Relaxed point defects in MgZnP4 (P41)

Each is one defect in a periodic cell, named by the atoms that it adds and removes. Nearby atoms may have rearranged, and its site needn't be the most stable one. Unless it was free, the lattice is the bulk crystal's, which may come from another functional.

One interstitial Mg atom (Mg17P64Zn16, charge +2), relaxed in r2SCAN:
97
Lattice="10.3766 0 0 0 10.3766 0 0 0 18.999" pbc="T T T"
Mg 4.8 4.73 0.725
Mg 9.65 4.508 0.914
Mg 9.614 9.604 0.931
Mg 4.508 9.652 0.9
P 6.29 1.088 1.134
P 1.105 6.284 1.146
P 1.074 1.061 1.228
P 6.442 6.463 1.191
Mg 2.832 2.892 1.278
P 5.34 2.675 2.337
P 2.658 5.309 2.311
P 2.628 0.093 2.409
P 7.793 0.179 2.397
P 7.825 5.351 2.419
P 0.153 2.68 2.488
P 0.215 7.819 2.46
P 5.419 7.905 2.48
P 6.853 3.694 3.541
P 1.783 3.626 3.6
P 1.78 8.778 3.6
P 6.981 8.875 3.617
Zn 8.543 1.956 3.827
Zn 3.543 7.111 3.79
Zn 8.664 7.129 3.825
Zn 3.513 1.853 3.856
Mg 0.701 4.528 5.74
Mg 5.879 4.513 5.724
Mg 0.69 9.694 5.704
Mg 5.915 9.685 5.741
P 9.265 1.122 5.924
P 4.088 6.294 5.938
P 9.288 6.313 5.943
P 4.12 1.095 5.966
P 10.234 2.632 7.13
P 5.042 7.81 7.143
P 2.531 0.193 7.194
P 7.735 0.206 7.22
P 5.046 2.635 7.16
P 2.54 5.386 7.212
P 7.734 5.382 7.194
P 10.233 7.827 7.157
P 1.536 1.763 8.31
P 6.734 1.772 8.333
P 6.73 6.945 8.317
P 1.541 6.955 8.327
Zn 3.252 3.467 8.543
Zn 8.451 3.475 8.53
Zn 3.257 8.655 8.53
Zn 8.443 8.655 8.543
Mg 0.67 0.704 10.424
Mg 5.865 0.705 10.436
Mg 0.671 5.894 10.436
Mg 5.865 5.887 10.429
P 4.067 4.092 10.684
P 9.252 4.097 10.679
P 4.075 9.28 10.672
P 9.256 9.28 10.685
P 4.977 2.538 11.949
P 10.165 2.54 11.941
P 2.551 5.057 11.887
P 7.741 5.058 11.894
P 4.986 7.725 11.939
P 2.557 10.247 11.87
P 7.743 10.249 11.887
P 10.165 7.725 11.951
P 3.401 1.554 13.062
P 8.592 1.563 13.064
P 3.413 6.742 13.062
P 8.593 6.746 13.075
Zn 1.701 3.263 13.244
Zn 1.716 8.452 13.227
Zn 6.893 8.456 13.247
Zn 6.882 3.268 13.259
Mg 4.492 0.684 15.133
Mg 9.675 0.67 15.123
Mg 4.464 5.868 15.158
Mg 9.657 5.866 15.16
P 1.087 4.059 15.424
P 6.252 4.056 15.448
P 1.101 9.254 15.39
P 6.275 9.26 15.41
P 0.088 2.565 16.612
P 5.321 7.745 16.62
P 0.143 7.752 16.606
P 2.666 10.151 16.649
P 5.317 2.535 16.66
P 2.617 4.99 16.707
P 7.816 4.983 16.698
P 7.842 10.186 16.651
P 3.629 3.438 17.837
P 8.805 3.415 17.828
P 3.639 8.598 17.811
P 8.844 8.627 17.777
Zn 1.812 1.591 17.894
Zn 7.126 1.684 17.988
Zn 1.909 6.918 17.991
Zn 7.141 6.942 17.952

One interstitial Mg atom (Mg17P64Zn16, charge +1, atomic moments summing to 0.3 μB), relaxed in r2SCAN:
97
Lattice="10.3766 0 0 0 10.3766 0 0 0 18.999" pbc="T T T"
Mg 4.776 4.722 0.758
Mg 9.66 4.488 0.923
Mg 4.504 9.686 0.909
Mg 9.602 9.594 0.958
P 1.105 6.252 1.143
P 1.054 1.024 1.214
P 6.29 1.087 1.16
P 6.444 6.435 1.204
Mg 2.868 2.809 1.285
P 5.329 2.688 2.338
P 2.675 5.301 2.306
P 2.646 0.119 2.407
P 7.809 0.193 2.423
P 7.865 5.362 2.436
P 0.199 7.783 2.448
P 0.153 2.65 2.462
P 5.414 7.9 2.461
P 6.902 3.709 3.544
P 1.78 3.621 3.575
P 1.768 8.765 3.569
P 6.968 8.884 3.614
Zn 3.519 1.869 3.841
Zn 8.569 1.983 3.831
Zn 3.53 7.114 3.768
Zn 8.656 7.153 3.816
Mg 0.693 4.523 5.702
Mg 5.894 4.511 5.7
Mg 0.701 9.681 5.675
Mg 5.908 9.687 5.733
P 9.28 1.119 5.929
P 4.095 6.292 5.927
P 9.286 6.319 5.938
P 4.119 1.104 5.964
P 10.243 2.635 7.134
P 5.047 7.804 7.144
P 2.532 0.189 7.19
P 7.74 0.201 7.217
P 5.062 2.637 7.158
P 2.536 5.381 7.192
P 7.734 5.388 7.194
P 10.241 7.826 7.157
P 1.544 1.763 8.312
P 6.746 1.771 8.333
P 1.548 6.948 8.324
P 6.735 6.947 8.324
Zn 3.257 3.468 8.52
Zn 8.453 3.478 8.521
Zn 3.259 8.652 8.518
Zn 8.446 8.654 8.534
Mg 0.673 0.704 10.418
Mg 5.867 0.706 10.429
Mg 0.675 5.892 10.43
Mg 5.864 5.887 10.426
P 4.064 4.091 10.673
P 9.251 4.098 10.682
P 4.073 9.281 10.668
P 9.254 9.281 10.683
P 4.976 2.539 11.943
P 10.167 2.539 11.94
P 2.558 5.058 11.886
P 7.737 5.055 11.897
P 4.982 7.725 11.938
P 10.168 7.726 11.947
P 2.56 10.25 11.872
P 7.74 10.245 11.89
P 3.404 1.558 13.066
P 8.593 1.561 13.064
P 3.412 6.745 13.068
P 8.596 6.745 13.072
Zn 1.714 8.457 13.235
Zn 1.7 3.268 13.251
Zn 6.878 3.266 13.269
Zn 6.89 8.453 13.257
Mg 4.489 0.693 15.149
Mg 9.665 0.671 15.136
Mg 4.464 5.876 15.169
Mg 9.651 5.873 15.17
P 1.076 4.066 15.421
P 1.093 9.256 15.394
P 6.272 9.265 15.415
P 6.243 4.056 15.452
P 0.078 2.568 16.609
P 0.136 7.756 16.617
P 5.318 7.752 16.632
P 2.66 10.158 16.65
P 5.305 2.541 16.676
P 2.614 4.999 16.694
P 7.807 4.991 16.696
P 7.831 10.196 16.664
P 3.608 3.444 17.84
P 8.797 3.423 17.824
P 3.631 8.607 17.817
P 8.834 8.632 17.784
Zn 1.799 1.595 17.912
Zn 7.114 1.698 18.024
Zn 1.907 6.916 18.004
Zn 7.135 6.942 17.978

One interstitial Zn atom (Mg16P64Zn17, charge +2), relaxed in r2SCAN:
97
Lattice="10.3766 0 0 0 10.3766 0 0 0 18.999" pbc="T T T"
Mg 4.531 4.439 0.955
Mg 4.52 9.641 0.998
Mg 9.704 9.686 0.982
P 1.135 1.076 1.188
P 6.301 1.067 1.233
Zn 9.568 4.221 1.218
P 1.053 6.227 1.206
P 6.336 6.236 1.196
P 2.622 0.106 2.422
P 7.813 0.092 2.433
P 2.599 5.248 2.367
P 7.858 5.277 2.43
P 0.204 2.599 2.494
P 5.388 2.626 2.491
P 0.169 7.809 2.47
P 5.413 7.775 2.472
P 1.763 3.615 3.605
P 6.97 3.597 3.605
P 1.763 8.773 3.576
P 6.968 8.772 3.608
Zn 3.472 1.889 3.829
Zn 8.648 1.859 3.849
Zn 3.464 7.048 3.781
Zn 8.675 7.077 3.845
Mg 0.717 4.482 5.738
Mg 5.91 4.485 5.724
Mg 0.73 9.651 5.719
Mg 5.909 9.669 5.718
P 4.102 6.269 5.936
P 4.119 1.092 5.955
P 9.314 1.073 5.965
P 9.307 6.273 5.97
P 5.056 7.791 7.143
P 2.562 0.174 7.212
P 7.743 0.173 7.217
P 5.072 2.607 7.163
P 10.26 2.598 7.164
P 2.56 5.359 7.219
P 7.745 5.357 7.22
P 10.251 7.797 7.175
P 1.573 1.743 8.338
P 6.76 1.748 8.339
P 1.571 6.933 8.337
P 6.743 6.932 8.325
Zn 3.288 3.452 8.547
Zn 8.477 3.451 8.543
Zn 3.285 8.646 8.538
Zn 8.454 8.645 8.545
Mg 0.703 0.693 10.44
Mg 5.895 0.7 10.447
Mg 0.705 5.875 10.439
Mg 5.876 5.876 10.426
P 4.086 4.077 10.71
P 9.288 4.074 10.697
P 4.099 9.274 10.694
P 9.279 9.276 10.695
P 7.761 5.042 11.883
P 2.578 5.05 11.918
P 2.587 10.243 11.902
P 7.776 10.246 11.912
P 5.003 2.53 11.981
P 10.2 2.525 11.972
P 5.006 7.715 11.957
P 10.191 7.717 11.955
P 3.43 1.548 13.102
P 8.63 1.548 13.105
P 3.432 6.744 13.089
P 8.596 6.745 13.054
Zn 1.729 8.45 13.243
Zn 1.723 3.257 13.276
Zn 6.93 3.256 13.256
Zn 6.904 8.46 13.254
Mg 9.712 5.859 15.065
Mg 4.516 0.71 15.189
Mg 9.691 0.709 15.216
Mg 4.513 5.876 15.164
P 6.328 4.072 15.445
P 1.166 9.289 15.429
P 6.302 9.271 15.436
P 1.107 4.066 15.461
P 0.134 7.785 16.583
P 5.33 7.766 16.643
P 0.17 2.58 16.72
P 5.372 2.589 16.676
P 2.679 4.996 16.697
P 7.89 5.014 16.715
P 2.683 10.204 16.732
P 7.818 10.21 16.723
P 3.665 3.434 17.84
P 8.874 8.661 17.828
P 8.9 3.484 17.937
P 3.665 8.636 17.854
Zn 2.024 6.911 18.038
Zn 7.021 6.928 18.039
Zn 1.964 1.726 18.065
Zn 7.091 1.714 18.109
Mg 9.663 6.065 18.337

One interstitial Zn atom (Mg16P64Zn17, charge -2), loosely relaxed in r2SCAN:
97
Lattice="10.3766 0 0 0 10.3766 0 0 0 18.999" pbc="T T T"
Mg 4.531 4.511 0.821
Mg 4.578 9.641 0.89
P 1.234 1.098 1.021
Mg 9.787 9.733 0.973
P 6.415 1.003 1.086
Mg 9.746 4.286 1.133
P 1.196 6.115 1.25
P 6.238 6.343 1.165
P 5.34 2.565 2.186
P 2.674 0.036 2.313
P 7.74 5.261 2.313
P 7.89 0.154 2.435
P 0.212 7.745 2.371
P 2.915 5.429 2.47
P 5.425 7.909 2.48
Zn 1.376 2.606 2.78
P 6.695 3.64 3.448
P 9.878 3.551 3.471
P 1.709 8.835 3.523
P 7.043 8.815 3.586
Zn 3.679 1.741 3.694
Zn 8.677 7 3.71
Zn 3.516 7.288 3.801
Zn 8.347 1.96 3.908
P 2.869 3.972 4.106
Mg 0.708 4.432 5.449
Mg 5.495 4.487 5.443
Mg 0.595 9.7 5.629
Mg 5.948 9.638 5.71
P 4.121 1.037 5.921
P 9.281 6.295 5.913
P 9.147 1.086 5.979
P 3.984 6.419 5.991
P 7.601 5.347 7.018
P 2.484 0.176 7.13
P 4.995 2.618 7.097
P 10.196 2.634 7.092
P 10.144 7.839 7.145
P 2.399 5.451 7.206
P 5.004 7.857 7.215
P 7.673 0.184 7.329
P 1.494 1.747 8.266
P 6.664 1.816 8.347
P 6.7 6.874 8.285
Zn 3.192 3.493 8.439
Zn 8.395 3.529 8.413
P 1.47 7.021 8.362
Zn 3.191 8.711 8.53
Zn 8.377 8.597 8.552
Mg 0.692 0.655 10.375
Mg 5.867 0.707 10.432
Mg 5.867 5.843 10.392
Mg 0.668 5.872 10.416
P 4.066 4.047 10.641
P 9.237 4.08 10.624
P 9.27 9.224 10.68
P 4.064 9.286 10.677
P 10.181 2.515 11.874
P 2.575 5.041 11.851
P 7.754 5.037 11.875
P 5.003 7.708 11.904
P 2.556 10.226 11.905
P 7.765 10.225 11.869
P 4.977 2.525 11.964
P 10.179 7.683 11.97
P 8.635 1.534 13.042
P 3.454 6.708 13.046
P 3.403 1.546 13.088
P 8.603 6.71 13.09
Zn 1.694 3.267 13.222
Zn 6.909 8.437 13.239
Zn 6.93 3.259 13.266
Zn 1.726 8.4 13.267
Mg 4.557 0.669 15.144
Mg 9.743 0.656 15.135
Mg 4.552 5.845 15.153
Mg 9.676 5.881 15.225
P 1.098 4.078 15.371
P 6.384 4.071 15.443
P 1.129 9.189 15.416
P 6.328 9.226 15.398
P 0.2 2.536 16.585
P 5.395 2.544 16.603
P 2.682 4.979 16.619
P 5.398 7.707 16.616
P 2.738 10.099 16.602
P 7.905 10.156 16.627
P 0.179 7.724 16.693
P 7.911 4.957 16.778
P 3.668 3.4 17.732
P 3.696 8.56 17.788
P 8.872 8.642 17.841
Zn 2.013 1.608 17.905
P 8.936 3.363 17.863
Zn 7.196 1.667 17.971
Zn 1.964 6.828 18.091
Zn 7.158 6.922 18.076

One interstitial Zn atom (Mg16P64Zn17, charge +1, atomic moments summing to 0.4 μB), relaxed in r2SCAN:
97
Lattice="10.3766 0 0 0 10.3766 0 0 0 18.999" pbc="T T T"
Mg 4.541 4.446 0.942
Mg 9.692 9.667 0.95
Mg 4.527 9.629 0.976
P 1.131 1.059 1.19
P 6.312 1.057 1.223
Zn 9.602 4.225 1.203
P 1.074 6.179 1.216
P 6.343 6.245 1.18
P 2.625 0.083 2.414
P 7.822 0.09 2.435
P 2.631 5.236 2.397
P 7.86 5.266 2.41
P 0.174 7.789 2.448
P 0.211 2.588 2.498
P 5.391 2.616 2.477
P 5.413 7.768 2.472
P 1.779 3.591 3.613
P 6.97 3.592 3.596
P 1.762 8.756 3.571
P 6.973 8.766 3.605
Zn 3.481 1.864 3.814
Zn 8.653 1.863 3.841
Zn 3.47 7.045 3.787
Zn 8.68 7.062 3.82
Mg 0.721 4.476 5.728
Mg 5.912 4.481 5.712
Mg 0.728 9.644 5.705
Mg 5.914 9.659 5.713
P 4.107 6.269 5.945
P 4.124 1.085 5.954
P 9.312 1.072 5.966
P 9.308 6.271 5.96
P 2.561 0.165 7.205
P 7.743 0.168 7.22
P 5.07 2.607 7.162
P 10.256 2.599 7.166
P 2.557 5.359 7.22
P 7.745 5.358 7.214
P 5.061 7.788 7.154
P 10.253 7.79 7.171
P 1.572 1.735 8.331
P 6.759 1.745 8.338
P 1.571 6.932 8.343
P 6.748 6.927 8.333
Zn 3.283 3.451 8.548
Zn 8.474 3.455 8.547
Zn 3.286 8.645 8.544
Zn 8.462 8.64 8.55
Mg 0.703 0.697 10.444
Mg 5.879 5.877 10.442
Mg 5.896 0.701 10.451
Mg 0.705 5.885 10.454
P 4.081 4.083 10.707
P 9.284 4.089 10.696
P 4.101 9.278 10.694
P 9.284 9.277 10.696
P 7.762 5.045 11.899
P 2.579 5.056 11.924
P 2.585 10.243 11.899
P 7.777 10.246 11.909
P 5.003 2.533 11.971
P 10.198 2.534 11.961
P 5.006 7.718 11.959
P 10.194 7.724 11.965
P 3.432 1.549 13.095
P 8.627 1.559 13.091
P 3.436 6.748 13.099
P 8.606 6.746 13.071
Zn 1.721 3.262 13.288
Zn 6.916 3.259 13.278
Zn 1.733 8.466 13.271
Zn 6.907 8.463 13.27
Mg 9.7 5.89 15.131
Mg 4.51 0.708 15.192
Mg 9.697 0.744 15.205
Mg 4.522 5.863 15.182
P 1.151 9.34 15.421
P 6.295 9.283 15.432
P 6.31 4.04 15.468
P 1.092 4.077 15.469
P 0.151 7.796 16.625
P 5.318 7.768 16.64
P 0.146 2.593 16.733
P 5.338 2.562 16.699
P 2.673 5.005 16.701
P 7.872 5.031 16.727
P 2.674 10.226 16.719
P 7.829 10.254 16.677
P 3.638 3.436 17.847
P 3.656 8.639 17.84
P 8.831 8.672 17.811
P 8.865 3.472 17.949
Zn 2.02 6.923 18.033
Zn 7.053 6.977 18.029
Zn 1.944 1.73 18.059
Zn 7.108 1.711 18.087
Mg 9.679 6.05 18.33

One interstitial Zn atom (Mg16P64Zn17, charge -1, atomic moments summing to 0.5 μB), relaxed in r2SCAN:
97
Lattice="10.3766 0 0 0 10.3766 0 0 0 18.999" pbc="T T T"
Mg 4.532 4.511 0.827
P 1.245 0.936 0.944
Mg 4.599 9.646 0.865
Mg 9.736 9.661 0.957
P 6.403 1.048 1.115
Mg 9.701 4.419 1.064
P 1.176 6.188 1.2
P 6.236 6.358 1.157
P 2.698 0.006 2.312
P 5.345 2.598 2.255
P 7.729 5.314 2.335
P 7.893 0.18 2.429
P 2.832 5.413 2.414
P 0.216 7.761 2.414
Zn 1.164 2.52 2.514
P 5.422 7.915 2.474
P 6.741 3.665 3.49
P 9.887 3.692 3.464
P 1.744 8.812 3.546
P 7.034 8.844 3.582
Zn 3.619 1.777 3.69
Zn 8.671 7.047 3.747
Zn 3.523 7.219 3.787
Zn 8.433 1.968 3.926
P 2.506 3.874 3.926
Mg 0.645 4.486 5.585
Mg 5.739 4.511 5.615
Mg 0.629 9.682 5.649
Mg 5.921 9.643 5.699
P 4.103 1.048 5.909
P 9.185 1.077 5.99
P 4.015 6.335 5.96
P 9.264 6.332 5.95
P 2.502 0.165 7.148
P 5.003 2.607 7.101
P 10.203 2.613 7.132
P 7.668 5.365 7.13
P 2.436 5.416 7.216
P 5.017 7.812 7.165
P 10.169 7.848 7.177
P 7.672 0.171 7.293
P 1.517 1.734 8.287
P 6.671 1.787 8.337
P 6.694 6.903 8.318
P 1.505 6.998 8.354
Zn 3.214 3.471 8.47
Zn 8.412 3.483 8.482
Zn 3.235 8.677 8.519
Zn 8.382 8.622 8.566
Mg 0.691 0.664 10.399
Mg 5.87 0.697 10.438
Mg 5.864 5.849 10.419
Mg 0.675 5.868 10.417
P 4.074 4.05 10.647
P 9.251 4.071 10.652
P 9.267 9.241 10.685
P 4.077 9.273 10.671
P 10.182 2.513 11.91
P 2.576 5.038 11.854
P 7.756 5.034 11.881
P 4.999 7.705 11.922
P 2.566 10.223 11.89
P 7.764 10.23 11.88
P 4.984 2.524 11.957
P 10.177 7.685 11.954
P 3.41 1.542 13.075
P 8.624 1.536 13.061
P 3.44 6.709 13.053
P 8.605 6.711 13.083
Zn 1.71 3.266 13.235
Zn 1.721 8.408 13.25
Zn 6.913 8.436 13.243
Zn 6.922 3.257 13.27
Mg 4.577 0.673 15.12
Mg 9.731 0.662 15.148
Mg 4.549 5.842 15.146
Mg 9.685 5.877 15.207
P 1.108 4.078 15.385
P 6.377 4.067 15.446
P 1.124 9.203 15.395
P 6.339 9.233 15.398
P 0.198 2.54 16.594
P 5.399 2.537 16.61
P 2.693 4.974 16.633
P 5.387 7.715 16.598
P 2.748 10.107 16.565
P 7.901 10.154 16.65
P 0.183 7.729 16.665
P 7.908 4.967 16.765
P 3.678 3.392 17.746
P 3.695 8.576 17.771
P 8.867 8.613 17.825
Zn 2.029 1.611 17.862
P 8.931 3.377 17.857
Zn 7.198 1.677 17.982
Zn 1.97 6.855 18.045
Zn 7.143 6.918 18.043

One interstitial P atom (Mg16P65Zn16, charge +1), relaxed in r2SCAN:
97
Lattice="10.3766 0 0 0 10.3766 0 0 0 18.999" pbc="T T T"
P 3.149 1.884 0.214
Mg 4.483 9.842 0.827
Mg 9.702 4.548 0.91
Mg 9.738 9.74 0.877
Mg 4.605 4.607 1.078
P 6.383 1.133 1.237
P 1.128 6.329 1.205
P 6.358 6.387 1.222
P 1.254 1.28 1.311
P 7.927 0.215 2.415
P 2.662 5.417 2.416
P 7.875 5.406 2.413
P 0.228 7.926 2.429
P 5.433 7.988 2.42
P 2.695 0.173 2.522
P 5.494 2.729 2.495
P 0.283 2.809 2.519
P 1.878 3.735 3.643
P 7.068 3.711 3.614
P 1.787 8.856 3.611
P 7.03 8.905 3.574
Zn 3.59 2.007 3.834
Zn 8.732 1.981 3.825
Zn 3.553 7.19 3.777
Zn 8.719 7.185 3.792
Mg 0.739 4.542 5.737
Mg 5.939 4.53 5.706
Mg 0.74 9.716 5.731
Mg 5.941 9.715 5.689
P 4.139 6.328 5.92
P 9.316 6.327 5.931
P 4.144 1.127 5.956
P 9.335 1.14 5.953
P 5.104 2.643 7.147
P 5.094 7.834 7.137
P 2.588 0.208 7.219
P 7.768 0.213 7.195
P 10.281 2.651 7.168
P 2.598 5.402 7.202
P 7.772 5.397 7.206
P 10.275 7.827 7.152
P 1.587 1.774 8.34
P 6.77 1.768 8.333
P 1.584 6.956 8.325
P 6.762 6.957 8.326
Zn 3.31 3.47 8.513
Zn 8.473 3.475 8.533
Zn 3.305 8.655 8.524
Zn 8.465 8.664 8.505
Mg 0.693 0.675 10.419
Mg 5.871 0.666 10.405
Mg 0.687 5.832 10.385
Mg 5.883 5.867 10.418
P 4.092 4.059 10.673
P 9.246 4.064 10.702
P 4.084 9.24 10.694
P 9.252 9.265 10.656
P 4.978 2.485 11.932
P 10.156 2.493 11.943
P 2.563 5.006 11.867
P 7.73 5.022 11.911
P 10.139 7.659 11.867
P 2.555 10.19 11.889
P 7.736 10.21 11.87
P 4.988 7.676 11.956
P 3.408 1.511 13.061
P 8.573 1.523 13.056
P 3.408 6.683 13.063
P 8.597 6.722 13.064
Zn 1.668 8.331 13.146
Zn 1.707 3.21 13.217
Zn 6.854 3.228 13.267
Zn 6.89 8.436 13.263
Mg 9.61 0.538 15.09
Mg 4.454 0.665 15.168
Mg 4.411 5.825 15.205
Mg 9.616 5.781 15.153
P 0.978 9.035 15.276
P 1.064 3.971 15.399
P 6.251 9.238 15.429
P 6.213 4.013 15.459
P 2.568 9.939 16.449
P 10.341 2.495 16.532
P 0.054 7.641 16.64
P 5.306 7.704 16.636
P 5.271 2.52 16.724
P 2.504 4.959 16.729
P 7.772 4.963 16.696
P 7.799 10.172 16.693
Zn 1.579 1.244 17.627
P 8.798 3.413 17.828
P 3.594 8.561 17.78
P 8.812 8.617 17.823
P 3.768 3.682 17.909
Zn 1.867 6.907 18.039
Zn 7.095 6.906 18.03
Zn 7.109 1.7 18.066

One interstitial P atom (Mg16P65Zn16, charge +3), loosely relaxed in r2SCAN:
97
Lattice="10.3766 0 0 0 10.3766 0 0 0 18.999" pbc="T T T"
Mg 9.725 4.468 0.936
Mg 4.416 9.678 0.937
Mg 9.647 9.585 1.031
P 6.218 1.113 1.129
P 1.19 6.204 1.146
P 1.019 1.04 1.239
P 6.299 6.339 1.153
P 3.531 3.487 1.25
P 7.808 5.365 2.327
P 2.572 0.117 2.43
P 7.715 0.182 2.392
P 5.335 7.853 2.429
P 0.133 2.636 2.482
P 5.306 2.697 2.462
P 2.681 5.213 2.455
P 0.277 7.703 2.483
P 6.876 3.768 3.539
P 1.714 3.583 3.634
P 1.785 8.776 3.614
P 6.911 8.824 3.553
Zn 8.547 1.963 3.822
Zn 8.658 7.109 3.798
Zn 3.383 1.839 3.897
Zn 3.556 7.157 3.868
Mg 0.67 9.687 5.711
Mg 5.893 9.653 5.729
Mg 0.666 4.536 5.769
Mg 5.869 4.51 5.753
P 9.239 1.12 5.926
P 9.241 6.312 5.944
P 4.1 1.076 5.98
P 4.083 6.284 5.979
P 10.209 2.624 7.145
P 2.511 0.177 7.213
P 7.713 0.188 7.213
P 5.033 2.621 7.164
P 2.518 5.383 7.231
P 7.712 5.384 7.226
P 5.029 7.809 7.179
P 10.21 7.82 7.153
P 1.52 1.758 8.317
P 6.721 1.759 8.334
P 1.516 6.957 8.334
P 6.72 6.953 8.349
Zn 3.241 3.462 8.549
Zn 8.434 3.467 8.552
Zn 3.238 8.652 8.561
Zn 8.439 8.656 8.554
Mg 0.669 0.719 10.448
Mg 5.85 0.705 10.439
Mg 0.655 5.903 10.444
Mg 5.847 5.901 10.453
P 4.051 4.1 10.696
P 9.242 4.102 10.705
P 4.051 9.293 10.709
P 9.257 9.287 10.701
P 2.541 5.073 11.9
P 7.731 5.074 11.915
P 2.545 10.266 11.92
P 7.735 10.258 11.892
P 4.965 2.547 11.956
P 10.162 2.558 11.974
P 4.972 7.74 11.969
P 10.16 7.731 11.974
P 3.401 1.579 13.101
P 8.585 1.563 13.08
P 3.395 6.753 13.083
P 8.588 6.751 13.106
Zn 6.878 3.259 13.222
Zn 6.893 8.471 13.25
Zn 1.7 3.294 13.267
Zn 1.699 8.458 13.256
Mg 9.708 0.679 15.113
Mg 4.481 0.669 15.156
Mg 4.473 5.911 15.162
Mg 9.673 5.91 15.201
P 6.265 4.08 15.439
P 1.102 9.251 15.427
P 6.305 9.289 15.425
P 1.11 4.081 15.484
P 0.129 2.549 16.636
P 5.337 7.783 16.635
P 5.369 2.577 16.704
P 0.158 7.762 16.674
P 2.65 10.183 16.681
P 7.885 10.193 16.664
P 2.652 5.036 16.762
P 7.786 4.991 16.773
P 3.539 3.357 17.832
P 8.842 3.407 17.844
P 3.652 8.637 17.819
P 8.868 8.66 17.841
Zn 1.782 1.566 18.047
Zn 7.201 1.631 18.009
Zn 1.96 6.968 18.042
Zn 7.127 7.079 18.053
Mg 6.006 4.265 18.735

One interstitial P atom (Mg16P65Zn16, charge -1), relaxed in r2SCAN:
97
Lattice="10.3766 0 0 0 10.3766 0 0 0 18.999" pbc="T T T"
Mg 4.676 4.513 0.799
Mg 9.756 4.51 0.943
Mg 4.607 9.636 0.929
Mg 9.773 9.775 1.007
P 1.373 1.056 1.053
P 1.139 6.369 1.081
P 6.38 1.087 1.159
P 6.451 6.291 1.192
P 2.864 5.581 2.115
P 0.659 2.753 2.239
P 2.771 0.103 2.399
P 5.408 2.655 2.369
P 7.904 5.289 2.432
P 0.254 7.87 2.446
P 7.863 0.188 2.463
P 5.501 7.833 2.461
P 2.097 3.937 3.361
P 6.902 3.644 3.567
P 1.831 8.825 3.571
P 7.032 8.843 3.614
Zn 3.544 7.163 3.729
Zn 3.478 1.98 3.777
Zn 8.726 7.093 3.809
P 0.306 1.906 4.149
Zn 8.369 1.876 4.105
Mg 0.6 4.125 5.498
Mg 0.543 9.876 5.5
Mg 5.82 4.436 5.682
Mg 5.86 9.646 5.731
P 4.041 1.074 5.925
P 4.006 6.207 5.875
P 9.298 6.172 5.915
P 8.915 0.946 6.227
P 10.166 7.802 7.044
P 2.432 0.136 7.137
P 2.384 5.302 7.093
P 4.984 7.703 7.093
P 4.933 2.598 7.157
P 7.696 5.275 7.161
P 10.03 2.501 7.292
P 7.447 0.093 7.544
P 1.459 6.905 8.238
P 1.461 1.682 8.325
P 6.667 6.817 8.278
Zn 3.19 8.595 8.443
P 6.516 1.799 8.496
Zn 3.129 3.454 8.48
Zn 8.308 3.413 8.614
Zn 8.375 8.507 8.563
Mg 0.642 0.64 10.425
Mg 5.836 5.82 10.413
Mg 0.664 5.869 10.381
Mg 5.776 0.651 10.541
P 4.015 9.214 10.643
P 4.027 4.035 10.66
P 9.233 4.08 10.687
P 9.248 9.189 10.682
P 10.151 2.506 11.929
P 2.535 5.03 11.868
P 7.731 5.042 11.895
P 4.974 7.686 11.92
P 2.534 10.198 11.883
P 7.747 10.197 11.877
P 4.94 2.528 11.998
P 10.174 7.665 11.971
P 3.364 1.523 13.083
P 8.588 1.517 13.059
P 3.42 6.695 13.062
P 8.586 6.71 13.094
Zn 1.669 3.255 13.254
Zn 6.905 3.257 13.267
Zn 1.715 8.407 13.26
Zn 6.895 8.432 13.258
Mg 4.569 0.696 15.127
Mg 9.716 0.715 15.157
Mg 4.545 5.887 15.163
Mg 9.697 5.903 15.192
P 1.116 4.103 15.406
P 6.357 4.099 15.423
P 1.133 9.288 15.377
P 6.342 9.259 15.42
P 0.199 2.575 16.624
P 5.388 2.575 16.6
P 2.687 5.027 16.647
P 0.16 7.808 16.602
P 5.394 7.753 16.642
P 2.739 10.174 16.599
P 7.897 5.009 16.72
P 7.892 10.207 16.672
P 3.694 3.45 17.752
P 8.897 3.433 17.828
P 3.692 8.634 17.79
P 8.903 8.685 17.844
Zn 2.05 1.688 17.904
Zn 7.169 1.721 18.009
Zn 1.941 6.967 17.958
Zn 7.201 6.955 18.041
